Relaxed structures from a DFT study of gaseous Co(tmeda); name: (tetramethylethylenediamine)cobalt

They can include metastable forms and fragments. An ion may have rearranged or come apart. Learned potentials proposed many of the starting structures.

The neutral form of Co(tmeda) (6 C, 1 Co, 16 H and 2 N atoms, quartet), relaxed in ωB97X-D3(BJ):
25
pbc="F F F"
Co 0.421 0.904 1.645
C 0.251 -2.024 1.265
N 0.964 -0.957 0.559
C 2.404 -1.215 0.582
C 0.482 -0.795 -0.817
C -0.879 -0.114 -0.86
N -0.859 1.177 -0.166
C -0.192 2.21 -0.961
C -2.213 1.608 0.182
H 0.384 -3.005 0.766
H -0.823 -1.797 1.322
H 0.63 -2.089 2.294
H 2.935 -0.379 0.104
H 2.662 -2.157 0.058
H 2.743 -1.278 1.625
H 0.426 -1.77 -1.343
H 1.22 -0.185 -1.357
H -1.205 -0.004 -1.915
H -1.627 -0.749 -0.364
H -0.164 3.145 -0.384
H -0.718 2.392 -1.921
H 0.846 1.921 -1.173
H -2.159 2.55 0.744
H -2.684 0.855 0.831
H -2.843 1.757 -0.718

The cation of Co(tmeda) (6 C, 1 Co, 16 H and 2 N atoms, charge +1, triplet), relaxed in ωB97X-D3(BJ):
25
pbc="F F F"
Co 0.031 1.688 -0.271
C 2.259 0.28 0.959
N 1.464 0.211 -0.286
C 2.376 0.194 -1.447
C 0.6 -0.998 -0.296
C -0.633 -0.835 0.589
N -1.454 0.34 0.197
C -2.359 0.718 1.302
C -2.254 0.045 -1.011
H 2.921 -0.598 1.054
H 1.598 0.317 1.837
H 2.878 1.188 0.95
H 1.794 0.181 -2.379
H 3.004 1.095 -1.434
H 3.033 -0.694 -1.424
H 0.296 -1.178 -1.337
H 1.173 -1.885 0.029
H -0.329 -0.692 1.636
H -1.238 -1.758 0.553
H -3.046 -0.108 1.554
H -1.771 0.976 2.194
H -2.955 1.593 1.005
H -2.84 0.932 -1.289
H -2.948 -0.795 -0.83
H -1.598 -0.216 -1.853

The anion of Co(tmeda) (6 C, 1 Co, 16 H and 2 N atoms, charge -1, triplet), relaxed in ωB97X-D3(BJ):
25
pbc="F F F"
Co -2.515 -1.004 3.498
C -0.198 1.916 -1.271
N -0.603 1.345 -0.006
C -1.589 2.168 0.672
C -1.08 -0.025 -0.121
C -0.074 -1.002 -0.723
N 1.271 -0.912 -0.169
C 1.287 -1.037 1.283
C 2.138 -1.892 -0.789
H -1.024 1.934 -2.022
H 0.647 1.35 -1.691
H 0.137 2.955 -1.116
H -2.525 2.289 0.077
H -1.173 3.171 0.864
H -1.861 1.708 1.634
H -2.005 -0.079 -0.743
H -1.38 -0.365 0.886
H -0.5 -2.022 -0.583
H 0.007 -0.846 -1.814
H 2.328 -0.972 1.639
H 0.853 -1.996 1.637
H 0.717 -0.22 1.745
H 3.169 -1.771 -0.419
H 2.149 -1.751 -1.883
H 1.823 -2.942 -0.585
